Relaxed structures: AuCo on amorphous Al2O3

The learned potential PET-MAD made the oxide and the electrode by melting and quenching. DFT then relaxed the atoms toward forces of 0.1 eV/Å.

A periodic stack of oxide and electrode (Al58Au43Co43O87), relaxed in r2SCAN:
231
Lattice="10.5 0 0 0 10.5 0 0 0 27.1996" pbc="T T T"
O 7.49 8.415 0.043
Al 9.83 3.326 0.422
O 1.804 5.924 0.513
O 6.858 5.674 0.656
Al 0.16 6.335 0.685
O 1.126 3.208 1.097
O 4.044 4.595 1.145
O 4.178 1.698 1.158
O 9.018 1.888 1.212
O 6.462 3.185 1.322
O 9.764 4.913 1.347
O 2.419 9.548 1.345
O 6.585 0.204 1.406
Al 4.792 10.397 1.461
Al 9.876 0.339 1.575
Al 7.336 1.732 1.746
Al 7.175 9.003 1.74
Al 4.795 3.162 1.931
Al 2.726 5.51 1.914
O 0.165 7.703 1.863
O 5.391 8.626 1.929
O 0.799 1.016 2.271
Al 6.901 5.874 2.422
Al 1.732 8.315 2.394
O 8.858 9.612 2.384
O 2.996 7.138 2.649
O 7.698 7.448 2.617
Al 1.259 2.844 2.835
Al 2.319 0.323 2.921
Al 9.492 4.689 3.098
O 4.098 0.06 3.161
Al 4.637 7.624 3.188
Al 9.334 7.892 3.15
O 2.064 4.591 3.293
O 7.767 4.572 3.27
O 5.397 6.03 3.32
O 7.375 1.833 3.462
O 5.196 3.388 3.631
O 2.362 1.896 3.833
O 10.284 3.265 3.785
O 9.829 6.211 3.755
O 1.469 9.437 3.764
Al 6.992 3.373 4.364
Al 4.742 4.747 4.729
O 4.678 8.512 4.71
Al 4.788 10.289 4.806
O 9.619 0.607 4.932
Al 7.84 0.931 4.912
O 9.732 8.316 4.871
Al 2.218 5.131 5.102
Al 0.245 9.715 5.107
O 3.681 6.14 5.228
O 6.404 0.119 5.28
Al 9.981 2.348 5.336
Al 2.682 2.149 5.549
Al 9.942 6.594 5.496
O 8.235 2.617 5.58
O 3.329 3.774 5.552
O 6.258 4.475 5.607
O 3.532 0.589 5.893
O 0.924 5.841 5.914
O 1.016 2.404 6.211
Al 4.374 7.502 6.159
O 8.589 6.041 6.354
O 1.054 9.846 6.576
Al 7 5.631 6.724
O 5.825 6.881 6.857
Al 2.672 9.963 7.092
O 3.524 8.507 7.227
Co 1.049 2.591 8.117
Au 6.261 3.76 8.598
Au 3.376 3.577 8.708
Au 5.073 1.328 8.774
Au 9.177 3.05 8.774
Au 0.63 5.088 8.998
Au 10.244 0.296 9.054
Au 2.431 0.76 9.235
Au 5.729 6.766 9.159
Au 8.425 8.473 9.165
Au 8.294 5.636 9.312
Au 7.662 0.967 9.707
Au 0.596 7.871 9.696
Au 3.113 6.146 9.765
Au 5.87 9.418 9.792
Au 3.209 8.816 10.546
Au 1.004 2.82 10.762
Co 7.61 3.482 10.829
Co 5.699 4.96 10.88
Co 9.206 6.931 11.317
Au 4.199 0.798 11.392
Co 9.565 4.434 11.426
Co 6.84 7.59 11.441
Au 3.557 3.751 11.469
Co 8.767 9.279 11.537
Au 0.821 10.127 11.556
Au 1.256 5.797 11.789
Au 9.263 1.589 12.008
Co 4.454 6.839 11.95
Co 7.485 5.516 12.076
Co 7.06 0.127 12.246
Co 5.331 9.127 12.351
Au 5.959 2.673 12.476
Co 2.402 7.867 12.848
Co 0.033 7.997 12.902
Au 2.197 1.752 13.122
Co 8.284 3.648 13.218
Co 5.356 5.032 13.279
Co 9.599 5.809 13.31
Co 8.226 7.735 13.319
Co 0.11 3.821 13.613
Co 5.905 7.267 13.713
Co 9.163 9.859 13.716
Au 2.594 4.371 13.906
Au 4.839 0.814 14.058
Co 4.003 8.887 14.144
Co 6.813 9.402 14.11
Co 3.706 6.586 14.213
Au 1.403 9.795 14.239
Co 7.55 5.591 14.363
Co 1.138 6.425 14.405
Au 7.609 1.362 14.657
Au 10.38 1.51 14.686
Co 6.53 3.62 15.006
Co 4.295 3.143 15.217
Co 10.107 8.064 15.172
Co 8.979 3.662 15.47
Co 5.484 5.661 15.487
Co 9.475 6.004 15.598
Co 2.41 7.867 15.655
Co 1.94 2.647 15.792
Co 0.649 4.484 15.886
Au 7.419 7.68 16.028
Co 4.77 7.843 15.978
Au 3.219 0.116 16.1
Co 5.901 9.89 16.073
Au 8.851 10.008 16.349
Co 5.615 1.671 16.442
Au 3.185 5.295 16.644
Co 7.49 5.12 16.675
Co 7.518 2.87 17.126
Co 5.408 3.958 17.102
Au 0.89 9.286 17.186
Co 3.568 2.512 17.308
Au 10.039 2.079 17.389
Au 0.846 6.559 17.432
Co 1.648 3.643 17.969
Au 5.597 6.462 18.001
Au 3.316 8.052 18.101
Au 7.209 0.528 18.236
Au 9.511 4.663 18.156
Au 4.505 0.058 18.506
Au 1.87 1.036 18.527
Co 6.998 4.474 18.792
Au 9.755 10.399 19.054
Au 5.392 2.529 19.199
O 2.132 3.874 19.848
O 3.577 8.365 20.352
Al 8.744 4.197 20.618
O 7.031 4.913 20.605
Al 1.454 2.402 20.662
O 9.267 8.156 20.85
Al 5.072 9.142 20.845
O 6.721 9.991 20.771
Al 2.307 5.252 20.88
O 8.139 2.486 21.005
O 6.117 7.578 20.97
O 10.434 3.336 21.084
O 1.454 6.823 21.069
Al 7.643 8.51 21.207
O 0.439 0.922 21.314
Al 5.711 5.865 21.271
Al 7.043 1.145 21.435
O 3.986 5.474 21.387
Al 10.279 7.046 21.698
O 9.491 5.449 21.789
Al 2.711 7.983 21.811
Al 9.556 1.858 21.917
O 2.587 1.794 22.143
O 5.591 1.757 22.073
O 4.462 9.651 22.403
O 8.457 0.522 22.471
Al 1.513 0.428 22.603
O 1.781 4.665 22.561
O 1.656 9.174 22.565
Al 0.046 4.332 22.786
Al 4.153 2.072 22.955
O 7.574 8.455 23.001
O 6.092 5.8 23.096
Al 3.29 5.253 23.316
O 3.239 7.096 23.257
O 10.039 2.721 23.395
O 4.388 3.766 23.474
O 10.471 7.337 23.538
Al 6.51 7.353 23.841
Al 8.241 9.928 23.816
Al 5.036 9.994 23.992
O 7.365 3.166 24.128
Al 5.991 4.27 24.053
O 0.728 0.186 24.201
Al 0.834 8.834 24.161
O 6.681 0.025 24.424
O 9.8 4.909 24.423
O 4.208 1.038 24.478
O 5.185 8.285 24.58
Al 9.389 6.555 24.805
Al 9.174 3.245 24.877
O 9.379 9.095 24.89
Al 7.114 1.618 25.015
O 3.134 5.581 25.083
Al 3.622 7.354 25.074
O 8.818 1.28 25.216
O 7.556 6.776 25.165
O 2.23 8.604 25.474
Al 0.003 0.828 25.719
O 5.689 4.637 25.771
O 0.184 2.702 26.068
Al 4.412 1.587 26.348
O 6.098 2.127 26.292
O 3.369 3.12 26.25
O 1.758 0.836 26.502
O 8.47 3.746 26.508
Al 4.011 4.957 26.485
O 9.905 7.093 26.47
O 4.657 6.839 26.577
Al 9.11 8.716 26.587
Al 6.457 6.968 26.698
Al 1.83 2.572 26.823
Al 2.598 9.816 26.791
O 4.303 10.286 26.838
Al 6.803 3.979 26.987
O 10.017 10.145 27.132

A periodic stack of oxide and electrode (Al58Au43Co43O87), relaxed in r2SCAN:
231
Lattice="10.5 0 0 0 10.5 0 0 0 27.9839" pbc="T T T"
O 6.353 3.629 0.331
Al 2.96 6.138 0.3
Al 0.443 0.766 0.441
O 9.083 4.711 0.395
Al 5.956 1.934 0.536
O 6.36 6.117 0.545
O 4.172 1.579 0.609
O 3.618 4.408 0.625
Al 3.661 10.354 0.826
Al 2.96 2.834 0.917
O 1.831 10.125 0.871
O 1.185 6.241 1.031
Al 1.229 8.169 1.133
Al 7.452 4.867 1.2
Al 5.762 7.749 1.196
O 9.892 8.424 1.334
Al 10.216 5.464 1.55
O 4.12 6.951 1.567
O 5.025 9.586 1.666
O 10.265 1.403 1.927
O 6.337 1.485 2.195
O 8.814 6.299 2.323
O 2.466 2.637 2.616
O 8.21 9.968 2.608
O 0.35 4.318 2.7
O 6.715 7.911 2.67
Al 6.409 10.21 2.709
O 2.01 8.133 2.769
Al 8.591 8.171 2.777
Al 0.683 2.605 2.9
O 7.355 4.252 2.856
Al 3.368 6.927 3.185
Al 9.345 0.666 3.447
Al 6.649 2.729 3.485
O 2.785 5.325 3.635
Al 8.118 5.647 3.912
Al 3.205 3.613 4.006
O 8.005 1.765 4.14
O 4.949 3.033 4.203
Al 1.163 8.617 4.235
O 0.107 1.743 4.283
Al 0.874 5.162 4.346
O 10.263 9.685 4.283
O 6.038 9.769 4.346
O 8.443 7.563 4.464
Al 6.213 7.853 4.495
O 4.336 7.584 4.552
O 9.569 5.037 4.729
O 6.509 6.019 4.726
O 0.975 6.937 4.851
O 1.648 3.644 5.034
O 2.269 9.344 5.37
Al 0.706 2.299 5.852
O 7.548 3.716 5.894
O 3.325 1.8 6.031
Al 8.071 1.963 5.982
Al 3.554 8.275 6.012
Al 4.892 2.575 6.051
Al 6.141 10.125 6.097
Al 10.1 10.045 6.15
O 8.53 0.245 6.27
O 6.24 1.423 6.283
Al 6.505 5.077 6.255
Al 8.343 7.638 6.269
O 6.746 8.4 6.267
Al 9.229 4.572 6.439
Al 2.75 0.233 6.565
O 0.94 0.669 6.564
O 9.694 2.833 6.587
O 4.993 4.254 6.596
O 4.402 9.735 6.569
Al 0.808 7.006 6.682
O 9.985 8.306 6.722
O 8.045 5.982 6.866
O 0.235 5.408 6.999
O 2.507 7.317 7.077
Au 4.42 5.23 8.622
Au 1.531 4.686 8.749
Co 2.522 7.267 9.018
Au 2.231 9.869 9.075
Au 7.14 5.083 9.175
Au 4.751 8.643 9.154
Au 4.356 1.081 9.273
Au 6.993 10.168 9.605
Au 1.414 1.864 9.782
Au 6.914 2.412 9.876
Au 9.452 3.858 10.05
Co 3.529 3.378 10.232
Au 9.349 0.96 10.403
Au 0.077 8.875 10.453
Co 0.911 6.465 10.639
Co 3.325 5.793 10.743
Au 8.729 6.613 10.912
Au 5.842 6.909 10.884
Co 1.603 4.182 11.145
Co 5.572 4.277 11.055
Au 2.75 8.26 11.493
Co 4.748 2.031 11.576
Au 5.182 9.78 11.723
Au 8.287 9.154 11.929
Co 0.095 2.619 12.046
Co 6.908 1.266 12.245
Co 2.531 2.23 12.163
Co 10.253 5.002 12.25
Co 8.092 3.458 12.368
Co 3.789 4.282 12.526
Co 1.938 6.019 12.601
Co 6.547 5.411 12.859
Co 10.439 7.353 12.86
Co 5.821 3.183 13.147
Co 4.275 6.567 13.083
Au 2.723 10.439 13.226
Co 6.378 7.701 13.301
Au 9.215 0.973 13.367
Co 1.479 3.889 13.427
Co 4.974 1.053 13.694
Co 8.714 5.855 13.709
Co 6.776 9.982 13.845
Co 1.134 1.75 14.031
Co 9.747 3.615 14.072
Co 2.357 7.693 14.124
Co 4.568 8.866 14.098
Co 8.472 8.11 14.322
Au 0.373 9.482 14.251
Co 3.28 2.847 14.362
Co 7.455 4.037 14.526
Co 0.484 5.704 14.463
Co 7.073 1.698 14.566
Co 5.107 4.826 14.636
Co 2.902 5.335 14.57
Co 6.894 6.282 15.083
Co 4.508 6.957 15.392
Co 5.234 2.653 15.489
Co 6.388 8.43 15.519
Co 10.223 7.417 15.593
Co 9.066 5.359 15.934
Au 8.41 10.248 15.94
Au 5.402 0.184 16.131
Au 1.128 3.694 16.084
Au 2.804 9.45 16.06
Au 0.607 0.835 16.34
Co 3.165 1.705 16.318
Au 8.828 2.602 16.27
Co 3.724 4.145 16.421
Au 2.08 6.711 16.499
Co 8.213 7.507 16.574
Au 6.545 4.368 16.875
Au 5.815 8.347 18.101
Au 10.424 6.94 18.295
Au 4.639 2.724 18.433
Au 9.912 4.161 18.437
Au 4.811 5.747 18.428
Au 3.768 0 18.515
Au 0.822 9.641 18.513
Au 1.832 2.095 18.609
Au 2.178 4.88 18.601
Au 8.538 9.034 18.631
Au 6.542 0.562 18.745
Au 9.32 1.214 18.712
Au 7.759 6.083 18.703
Au 2.918 7.78 18.777
Au 7.355 3.2 19.212
O 0.869 2.386 20.716
O 3.597 8.603 20.918
O 6.58 6.964 21.211
Al 10.35 1.075 21.263
O 1.741 5.065 21.407
O 0.673 9.896 21.42
O 6.025 3.537 21.613
Al 4.97 7.76 21.598
Al 6.065 5.242 21.816
O 9.643 7.343 21.841
Al 2.206 9.135 21.795
O 8.961 0.254 21.989
O 4.446 5.992 21.958
Al 0.602 6.303 21.961
Al 0.783 3.478 22.139
Al 7.918 7.11 22.37
Al 9.67 9.194 22.396
Al 3.223 4.788 22.547
O 1.728 7.563 22.57
O 6.753 0.951 22.795
O 10.024 2.293 22.794
O 5.393 8.988 22.819
O 2.342 3.237 22.946
Al 5.845 2.466 23.072
O 0.021 5.034 23.126
O 7.232 5.675 23.208
O 8.066 8.62 23.213
Al 8.42 1.575 23.291
O 2.634 10.085 23.261
O 4.602 3.805 23.717
Al 6.936 9.903 23.671
O 4.479 1.243 23.914
Al 4.347 9.886 23.946
O 7.377 2.998 24.018
O 10.498 9.461 23.978
Al 3.279 2.465 24.208
O 2.995 5.638 24.161
Al 2.343 7.217 24.178
Al 1.352 0.019 24.407
Al 7.286 4.62 24.645
O 8.29 0.46 24.788
Al 10.469 5.391 24.817
O 3.453 8.367 24.913
O 1.702 1.623 24.973
O 0.769 6.973 25.029
O 5.845 9.734 25.11
Al 4.17 4.832 25.254
O 8.808 5.091 25.461
Al 10.48 8.513 25.475
O 3.254 3.366 25.826
O 5.927 4.779 25.818
O 1.362 9.613 25.991
O 0.596 4.302 26.111
Al 1.618 2.864 26.23
Al 8.39 1.01 26.439
O 9.261 8.045 26.53
Al 2.876 8.842 26.49
O 9.227 2.444 26.702
Al 9.425 4.091 26.786
O 3.975 5.927 26.774
Al 5.947 9.833 26.826
O 4.187 9.774 27.197
O 6.723 0.907 27.266
O 9.478 0.04 27.583
Al 5.326 4.976 27.569
O 2.347 7.806 27.746
O 1.519 2.226 27.905
O 6.921 8.768 27.943
Al 8.794 8.899 27.921

A periodic stack of oxide and electrode (Al58Au43Co43O87), relaxed in r2SCAN:
231
Lattice="10.5 0 0 0 10.5 0 0 0 27.4789" pbc="T T T"
O 5.059 2.138 0.107
O 0.118 7.108 0.192
O 6.36 10.146 0.248
O 4.363 5.078 0.256
Al 6.219 8.447 0.438
O 7.137 4.036 0.455
O 0.947 1.309 0.606
Al 1.061 3.094 0.635
Al 5.482 3.78 0.681
O 7.904 7.894 0.841
Al 2.787 5.01 1.087
Al 6.098 1.04 1.173
O 10.059 3.536 1.258
O 0.833 9.312 1.273
Al 8.39 3.395 1.45
O 4.812 8.091 1.37
O 2.589 3.341 1.668
O 7.723 1.67 1.8
O 2.033 6.293 1.998
Al 0.712 7.602 1.952
Al 1.151 0.345 2.093
O 5.222 3.734 2.458
O 5.07 1.123 2.625
O 6.536 6.554 2.727
O 9.652 6.875 2.712
Al 8.02 7.617 2.673
O 2.665 0.764 2.839
Al 3.683 2.484 2.819
Al 4.978 7.437 2.933
Al 8.469 0.58 2.972
O 8.236 4.38 2.957
O 10.244 0.628 3.119
O 7.868 9.404 3.069
Al 6.498 4.81 3.162
Al 4.11 10.478 3.568
Al 9.611 5.362 3.693
O 4.09 6.106 3.666
Al 2.291 6.314 3.823
O 1.42 7.935 3.76
O 4.686 8.854 4.022
O 0.83 5.257 4.223
O 3.112 3.095 4.44
O 8.315 0.879 4.743
O 7.893 7.46 4.698
O 6.352 4.852 4.9
Al 7.988 9.209 4.896
Al 10.248 0.606 4.951
O 4.068 0.701 5.146
O 9.68 9.402 5.234
O 0.086 2.325 5.296
Al 0.734 8.61 5.274
O 9.063 5.161 5.388
O 1.386 10.29 5.43
Al 4.468 5.656 5.509
Al 1.691 3.02 5.626
O 2.723 6.033 5.637
Al 4.224 2.451 5.835
Al 7.295 6.191 5.773
Al 5.162 8.787 5.83
O 6.646 9.783 5.885
Al 1.033 5.797 6.041
O 5.533 7.054 5.953
O 5.908 2.099 6.194
Al 9.579 3.624 6.158
Al 7.364 1.101 6.311
Al 2.823 0.221 6.36
Al 6.485 3.792 6.528
O 4.612 4.143 6.468
O 0.564 7.385 6.49
O 8.117 2.839 6.632
O 2.676 2.017 6.704
O 0.766 4.195 6.701
O 3.764 9.262 6.801
O 7.147 5.272 7.271
Au 8.759 0.056 8.299
Au 1.205 0.384 8.545
Co 3.569 9.518 8.665
Au 0.727 7.929 8.785
Au 6.091 0.05 9.003
Au 1.522 3.392 9.332
Au 5.738 7.876 9.405
Au 6.879 5.374 9.453
Au 9.467 2.347 9.637
Au 3.706 1.428 9.782
Au 4.167 4.249 9.822
Au 9.968 5.436 9.806
Au 8.589 7.943 9.843
Co 3.127 7.76 9.916
Au 6.576 2.588 10.012
Co 10.242 10.079 10.457
Co 2.208 9.772 10.678
Co 7.947 0.386 10.95
Au 1.961 5.729 11.021
Co 1.241 1.327 11.105
Co 4.432 9.412 11.063
Co 4.508 6.477 11.247
Co 0.689 8.118 11.269
Co 5.657 0.638 11.608
Co 6.907 9.04 11.557
Co 0.182 3.384 11.702
Au 8.294 4.134 11.669
Co 7.052 6.663 11.742
Co 2.515 3.165 11.753
Co 5.904 4.743 11.818
Co 4.763 2.746 11.983
Co 9.655 1.235 12.057
Co 2.919 8.036 12.202
Co 9.146 9.137 12.156
Co 3.259 0.828 12.314
Au 9.563 6.572 12.566
Co 7.276 1.863 12.738
Co 5.291 7.98 12.679
Co 3.876 4.935 12.813
Au 1.072 10.031 13.104
Co 1.147 2.133 13.388
Co 9.421 2.884 13.624
Au 1.289 4.747 13.613
Co 6.455 10.082 13.576
Co 7.491 7.928 13.662
Co 3.952 9.57 13.715
Co 5.08 1.336 13.796
Co 3.338 2.886 13.869
Co 5.687 3.659 13.894
Co 5.793 6.059 14.026
Au 1.239 7.501 14.075
Au 8.967 0.089 14.191
Co 3.693 7.005 14.167
Au 8.127 4.988 14.348
Co 5.576 8.33 14.944
Co 3.955 4.878 15.097
Au 2.539 0.669 15.227
Au 7.268 1.983 15.33
Au 9.47 8.169 15.382
Co 5.09 10.437 15.663
Au 10.336 1.832 15.768
Co 7.292 9.563 15.804
Au 10.418 5.662 15.893
Co 7.183 6.947 15.864
Co 3.422 8.584 15.863
Co 6.18 4.727 16.016
Au 4.629 2.502 16.142
Au 1.911 3.592 16.081
Co 2.494 6.423 16.157
Co 4.844 6.627 16.292
Au 8.545 3.928 16.987
Au 0.87 8.141 17.633
Au 5.716 8.635 17.689
Au 8.237 0.848 17.758
Au 4.013 4.787 17.932
Au 0.422 0.297 18.046
Au 8.517 8.581 17.989
Au 3.038 9.94 17.972
Au 5.489 0.771 18.193
Co 3.471 7.365 18.16
Au 2.887 2.14 18.322
Au 6.645 6.107 18.322
Au 0.208 3.019 18.379
Au 6.292 3.347 18.361
Au 1.468 5.519 18.378
Au 9.372 6.063 18.726
O 3.816 7.519 20.172
O 5.634 10.131 20.472
O 9.348 2.899 20.694
O 2.267 4.804 20.758
Al 2.672 6.444 20.962
Al 4.463 8.96 20.993
O 1.075 7.303 21.134
O 6.431 2.526 21.16
O 2.865 9.852 21.211
O 1.284 2.009 21.259
Al 7.925 3.582 21.264
O 7.839 5.397 21.326
Al 9.256 6.562 21.283
Al 6.602 0.722 21.382
O 0.089 10.258 21.41
Al 1.308 9.012 21.474
Al 10.056 1.577 21.588
O 8.312 0.623 21.718
O 3.657 2.354 21.682
Al 2.166 3.449 21.726
O 8.618 8.104 21.662
Al 2.58 0.951 21.857
Al 5.092 3.211 22.112
O 5.163 4.933 22.117
Al 9.094 9.625 22.193
Al 6.737 5.325 22.724
O 4.917 8.463 22.655
O 2.88 6.552 22.785
O 10.025 6.098 22.906
O 5.897 0.512 23.004
O 7.63 3.734 23.126
Al 1.162 6.896 23.207
O 1.203 8.654 23.22
O 10.184 2.212 23.352
O 2.028 0.676 23.524
O 2.139 3.586 23.538
Al 4.389 6.959 23.638
O 6.313 6.551 23.883
O 9.5 9.88 23.918
O 5.069 3.02 23.957
Al 5.299 9.604 24.074
Al 8.808 2.911 24.224
Al 0.791 9.996 24.311
Al 6.05 1.615 24.374
Al 1.324 2.115 24.381
Al 3.573 3.82 24.616
Al 9.711 5.783 24.66
O 6.98 9.198 24.826
O 7.769 1.532 24.924
O 4.156 8.374 24.945
O 4.09 5.511 24.974
O 0.883 6.324 24.951
O 4.976 0.541 25.244
O 9.399 4.197 25.193
Al 7.043 7.463 25.163
Al 8.393 10.308 25.22
O 0.514 0.973 25.505
O 8.706 7.042 25.577
O 2.905 2.535 25.691
O 1.264 9.089 25.8
Al 2.955 8.83 26.209
Al 3.91 1.244 26.46
Al 4.428 6.358 26.509
Al 1.302 6.319 26.639
O 5.965 7.243 26.553
O 9.324 9.711 26.659
O 2.872 7.153 26.87
Al 0.659 10.383 26.969
O 3.069 10.354 27.041
Al 9.195 7.968 27.11
O 1.61 4.676 27.258

A periodic stack of oxide and electrode (Al58Au43Co43O87), relaxed in r2SCAN:
231
Lattice="10.5 0 0 0 10.5 0 0 0 28.1317" pbc="T T T"
O 7.638 9.632 0.055
Al 3.416 1.289 0.28
O 4.347 2.824 0.281
Al 8.979 5.328 0.516
Al 1.762 5.468 0.479
O 5.392 7.547 0.479
O 4.734 10.457 0.55
Al 4.106 8.814 0.663
Al 6 3.253 0.811
O 8.356 3.624 0.757
Al 9.42 9.588 0.843
Al 6.435 0.026 0.98
O 9.552 0.827 1.024
O 6.847 1.716 0.999
O 0.12 5.01 0.995
O 7.939 6.475 1.137
O 0.799 9.466 1.135
O 1.909 7.074 1.217
Al 0.913 0.781 1.567
O 5.55 4.835 1.716
Al 6.36 6.541 1.714
Al 8.603 2.113 1.786
O 2.304 4.516 2.047
O 2.736 1.305 2.085
O 3.591 8.893 2.353
O 8.99 8.941 2.412
O 0.037 2.487 2.51
Al 0.597 4.179 2.538
Al 3.965 4.729 2.638
O 6.346 9.812 2.633
Al 2.555 7.518 2.796
O 3.89 6.389 3.244
O 7.823 2.016 3.33
O 6.578 7.307 3.345
O 0.597 0.102 3.359
Al 10.412 8.981 3.512
Al 4.732 9.659 3.514
Al 3.366 1.976 3.588
Al 7.629 8.894 3.606
O 4.741 0.88 3.934
O 4.258 3.513 3.858
O 10.337 4.734 3.949
O 1.238 7.825 3.935
Al 0.372 1.658 4.088
Al 6.532 1.322 4.247
Al 5.163 6.971 4.416
O 1.901 2.47 4.54
O 9.1 8.584 4.731
O 4.662 8.55 4.82
O 7.31 10.362 4.977
O 5.549 5.524 5.338
O 9.925 1.25 5.463
O 6.212 2.501 5.533
O 2.062 5.591 5.549
Al 9.912 4.882 5.596
Al 4.962 3.811 5.709
Al 1.281 7.127 5.678
Al 2.07 3.866 5.806
Al 8.605 0.235 6.115
O 8.279 4.458 6.091
O 10.132 6.544 6.17
Al 8.952 7.853 6.342
O 0.387 3.625 6.512
Al 6.901 5.586 6.529
O 3.532 3.443 6.572
Al 7.358 3.053 6.748
O 7.43 7.178 6.712
O 1.37 8.521 6.695
Al 10.234 2.061 7.081
O 8.399 1.736 7.243
O 9.273 9.434 7.175
O 6.179 4.204 7.388
Al 0.554 9.627 7.726
O 0.728 0.851 7.766
Au 0.928 5.088 8.906
Au 3.681 4.72 9.335
Au 2.893 7.402 9.381
Au 2.108 2.43 9.455
Au 2.995 10.21 9.576
Au 4.742 2.016 10.036
Au 9.958 3.029 9.967
Au 8.455 9.592 10.005
Au 6.296 4.339 10.14
Au 5.61 7.011 10.066
Au 5.708 9.852 10.109
Au 0.623 8.957 10.206
Au 7.421 1.807 10.645
Au 9.702 6.605 10.599
Au 1.85 5.57 11.352
Co 7.524 7.783 11.647
Au 9.818 0.97 11.819
Au 8.464 4.407 11.83
Au 2.203 1.172 11.879
Au 2.933 8.646 11.945
Au 4.416 4.956 12.107
Co 5.492 8.449 12.275
Co 9.38 8.853 12.373
Co 7.341 10.148 12.421
Au 5.01 0.836 12.664
Co 0.739 7.24 12.851
Au 0.607 3.726 12.994
Co 9.03 6.732 13.125
Co 0.852 9.663 13.173
Au 6.399 3.179 13.377
Au 6.578 6.131 13.362
Co 4.186 7.319 13.739
Au 3.255 2.959 13.789
Co 2.483 5.679 13.807
Co 0.786 1.336 14.031
Co 8.919 2.13 14.006
Co 7.628 8.629 14.105
Co 2.966 10.367 14.087
Co 9.319 10.385 14.216
Co 5.375 9.337 14.26
Co 2.106 8.151 14.432
Co 7.013 0.662 14.64
Au 9.041 4.637 14.611
Co 10.079 8.266 14.601
Co 4.576 5.124 14.741
Co 4.697 0.716 15.47
Au 0.664 6.127 15.54
Co 8.297 6.912 15.476
Co 5.692 7.239 15.521
Co 1.071 10.02 15.492
Co 7.478 2.916 15.702
Co 2.468 1.405 15.758
Co 5.153 3.119 15.755
Co 6.881 5.163 15.946
Co 3.305 6.739 15.868
Co 3.729 9.094 15.935
Au 0.103 2.774 16.008
Co 8.74 1.028 16.152
Co 8.572 9.218 16.209
Au 2.699 4.124 16.343
Co 6.275 9.405 16.357
Co 6.382 1.345 16.886
Co 1.723 8.222 16.876
Co 4.918 5.473 17.028
Co 4.087 1.871 17.419
Co 7.056 7.262 17.39
Co 4.71 7.772 17.543
Co 2.541 10.371 17.48
Au 9.693 7.375 17.645
Co 6.344 3.729 17.669
Au 10.483 10.388 17.816
Co 4.881 10.252 17.927
Au 0.157 4.729 18.063
Co 8.023 5.326 18.206
Au 1.587 2.288 18.265
Au 8.678 2.74 18.274
Au 2.528 6.237 18.393
Au 7.859 10.464 18.455
Co 1.064 8.382 19.016
Au 3.939 3.868 19.108
Au 6.008 1.928 19.439
Au 5.695 5.917 19.363
Au 6.267 8.606 19.519
Au 3.491 8.58 19.626
Au 3.324 0.844 19.792
O 8.509 5.514 20.006
Al 9.452 4.092 20.619
O 0.259 8.03 20.747
Al 9.516 6.756 20.769
O 10.366 2.585 21.112
O 0.059 5.341 21.348
Au 5.423 0.074 21.391
O 2.679 3.903 21.437
O 8.306 0.331 21.67
O 8.246 7.633 21.732
O 1.939 0.876 21.761
Al 1.543 2.556 21.813
Al 4.344 4.725 21.824
O 6.011 5.73 21.754
O 8.146 3.494 21.855
Al 8.985 1.871 22.021
Al 0.91 8.357 22.342
Al 1.568 5.232 22.371
Al 8.495 9.295 22.42
O 3.27 5.99 22.461
O 2.554 8.911 22.562
Al 6.939 4.494 22.663
Al 3.176 0.219 22.837
Al 6.742 7.149 22.781
O 5.392 3.64 22.952
O 10.143 9.288 23.175
O 1.126 3.569 23.302
O 1.061 6.803 23.268
Al 3.374 7.509 23.38
O 5.136 7.697 23.385
O 3.344 1.943 23.625
O 7.202 8.911 23.576
O 9.345 1.869 23.753
O 7.474 5.788 23.85
Al 4.995 2.364 24.211
O 4.081 10.055 24.245
Al 5.605 9.166 24.311
O 6.463 1.456 24.59
Al 2.483 3.322 24.649
Al 10.215 3.178 24.702
O 9.925 4.945 24.789
Al 8.148 1.246 24.983
O 2.195 5.128 24.981
Al 0.687 6.228 25.016
Al 10.217 9.234 24.954
O 2.977 7.71 25.112
O 9.815 7.48 25.156
Al 8.548 6.139 25.332
O 1.156 2.469 25.546
O 4.131 3.33 25.466
O 8.727 10.101 25.546
O 1.149 9.973 25.633
Al 3.416 9.427 25.902
O 8.799 2.561 25.995
O 5.254 8.86 26.06
Al 2.999 6.218 26.188
O 7.417 7.383 26.223
O 4.807 5.951 26.317
Al 1.598 1.002 26.425
O 3.322 0.643 26.591
Al 5.75 7.324 26.804
Al 8.291 8.809 26.774
O 8.655 5.212 26.904
O 1.268 6.635 26.884
Al 4.519 4.139 26.978
Al 7.999 3.602 27.097
O 6.286 3.819 27.257
O 2.903 8.672 27.532
O 3.022 4.949 27.555
O 9.853 8.52 27.575
Al 1.181 8.19 28.011
O 1.55 1.393 28.126
